Relaxed surfaces of Na2ZrI6 (R-3)

Miller indices refer to the conventional cell with roughly a = 7.8 Å, c = 22.0 Å. A slab's termination, or an adsorbate's site, needn't be the most stable one. Unless it was free, the lattice is the bulk crystal's, which may come from another functional.

A (0001) slab (12 I, 4 Na and 2 Zr atoms), relaxed in r2SCAN+D3(BJ):
18
Lattice="7.6122 0 0 -3.8061 6.5924 0 0 0 25.2" pbc="T T F"
I -1.1 2.045 7.5
I 2.586 4.617 7.5
I -1.485 6.523 7.5
Na 3.806 2.197 9.107
Zr 0 0 9.208
Na 0 4.395 9.306
I 5.292 0.069 10.912
I 1.22 1.975 10.912
I 4.906 4.548 10.912
I -1.22 2.42 14.288
I 2.32 4.326 14.288
I -1.1 6.439 14.288
Na 0 0 15.894
Zr 0 4.395 15.992
Na 3.806 2.197 16.093
I 1.1 2.35 17.7
I -2.321 4.464 17.7
I 1.221 6.37 17.7

A (10-17) slab (24 I, 8 Na and 4 Zr atoms), relaxed in r2SCAN+D3(BJ):
36
Lattice="7.6122 0 0 -3.8061 16.8132 0 0 0 27.7006" pbc="T T F"
I -2.469 15.481 7.597
I 5.385 0.562 8.21
I 1.178 2.454 9.054
Na 0.07 14.866 9.233
Zr -3.739 16.691 9.843
I 5.002 4.922 10.075
Na 3.861 2.017 10.61
I 2.737 14.19 10.599
I 1.489 6.721 10.918
I -1.461 16.19 11.549
Na 0.023 3.969 11.568
I 4.951 8.592 11.747
I 6.437 1.113 12.158
Zr 3.822 6.024 12.46
I 1.151 10.95 12.84
I 2.695 3.488 13.185
Na 0.004 8.063 13.376
I -2.345 12.737 13.685
I 6.151 5.356 14.015
Na 3.803 10.031 14.325
I 1.111 14.606 14.515
I 2.655 7.144 14.861
Zr -0.015 12.07 15.241
I 1.176 0.168 15.542
I -1.145 9.502 15.954
Na 3.783 14.125 16.133
I 5.267 1.904 16.152
I 2.317 11.372 16.783
I 1.07 3.904 17.102
Na -0.055 16.077 17.091
I -1.196 13.172 17.626
Zr -0.067 1.403 17.858
Na 3.736 3.228 18.468
I 2.628 15.64 18.647
I 2.227 0.719 19.49
I 6.275 2.612 20.104

A (01-15) slab (24 I, 8 Na and 4 Zr atoms), relaxed in r2SCAN+D3(BJ):
36
Lattice="7.6122 0 0 3.8061 12.9148 0 0 0 30.4461" pbc="T T F"
I 6.429 11.686 7.551
I 9.901 9.787 8.528
Na 3.809 12.44 8.968
I 6.415 8.174 9.583
Zr 7.614 10.798 9.994
I 5.039 0.417 10.384
I 2.686 5.904 10.931
Na 3.801 8.864 11.191
I 5.319 11.652 11.528
I 6.134 4.166 12.047
Na 7.609 6.963 12.225
I 8.749 9.887 12.505
I 2.598 2.51 13.079
Zr 3.802 5.104 13.473
I 5.004 7.684 13.876
I 6.508 0.319 14.457
Na 7.616 3.277 14.708
I 9.091 6.062 14.873
I 6.134 11.431 15.573
Na 3.802 1.301 15.738
I 4.91 4.259 15.989
I 10.22 9.809 16.57
Zr 3.811 12.389 16.973
I 1.208 2.068 17.367
I 6.475 7.607 17.941
Na 7.615 10.53 18.222
I 5.284 0.412 18.399
I 2.293 5.841 18.918
Na 3.811 8.629 19.255
I 4.927 11.589 19.515
I 6.379 4.161 20.062
Zr 7.611 6.695 20.452
I 8.81 9.319 20.863
Na 3.803 5.053 21.478
I 5.323 7.706 21.918
I 8.795 5.807 22.895

A (10-14) slab (18 I, 6 Na and 3 Zr atoms), relaxed in r2SCAN+D3(BJ):
27
Lattice="7.6122 0 0 0 11.1055 0 0 0 28.1733" pbc="T T F"
I 1.31 10.435 7.532
I 5.357 1.01 8.616
Na 3.852 9.43 8.963
I 1.153 2.619 9.906
Zr 0.042 11.031 10.016
I 6.519 8.422 10.102
Na 3.832 1.799 11.311
I 4.991 4.722 11.499
I 2.319 10.115 11.536
I 6.409 0.522 12.568
Na 0.006 3.418 12.738
I 1.47 6.228 12.74
I 4.917 7.871 14.002
Zr 3.806 5.218 14.087
I 2.695 2.565 14.171
I 6.142 4.208 15.433
Na 7.606 7.018 15.435
I 1.203 9.913 15.605
I 5.293 0.321 16.637
I 2.621 5.713 16.674
Na 3.78 8.637 16.862
I 1.093 2.014 18.072
Zr 7.57 10.51 18.157
I 6.46 7.817 18.268
Na 3.761 1.006 19.21
I 2.255 9.425 19.557
I 6.303 0 20.641

A (0001) slab (18 I, 6 Na and 3 Zr atoms), relaxed in r2SCAN+D3(BJ) with the first 9 atoms held:
27
Lattice="7.6122 0 0 -3.8061 6.5924 0 0 0 31.9875" pbc="T T F"
I -1.22 2.42 14.288
I 2.32 4.325 14.288
I -1.1 6.439 14.288
Na 0 0 15.894
Zr 0 4.395 15.994
Na 3.806 2.197 16.094
I 1.1 2.351 17.7
I -2.32 4.464 17.7
I 1.22 6.37 17.7
I -1.129 2.028 7.487
I 2.615 4.601 7.487
I -1.485 6.557 7.487
Na 3.806 2.197 9.141
Zr 0 0 9.199
Na 0 4.395 9.258
I 5.294 0.047 10.908
I 1.2 1.984 10.908
I 4.925 4.561 10.908
I 2.606 0.213 21.08
I 6.124 2.151 21.08
I 2.688 4.229 21.08
Na 0 4.395 22.73
Na 0 0 22.846
Zr 3.806 2.197 22.789
I 4.935 0.17 24.501
I 1.485 2.233 24.501
I 4.997 4.189 24.501
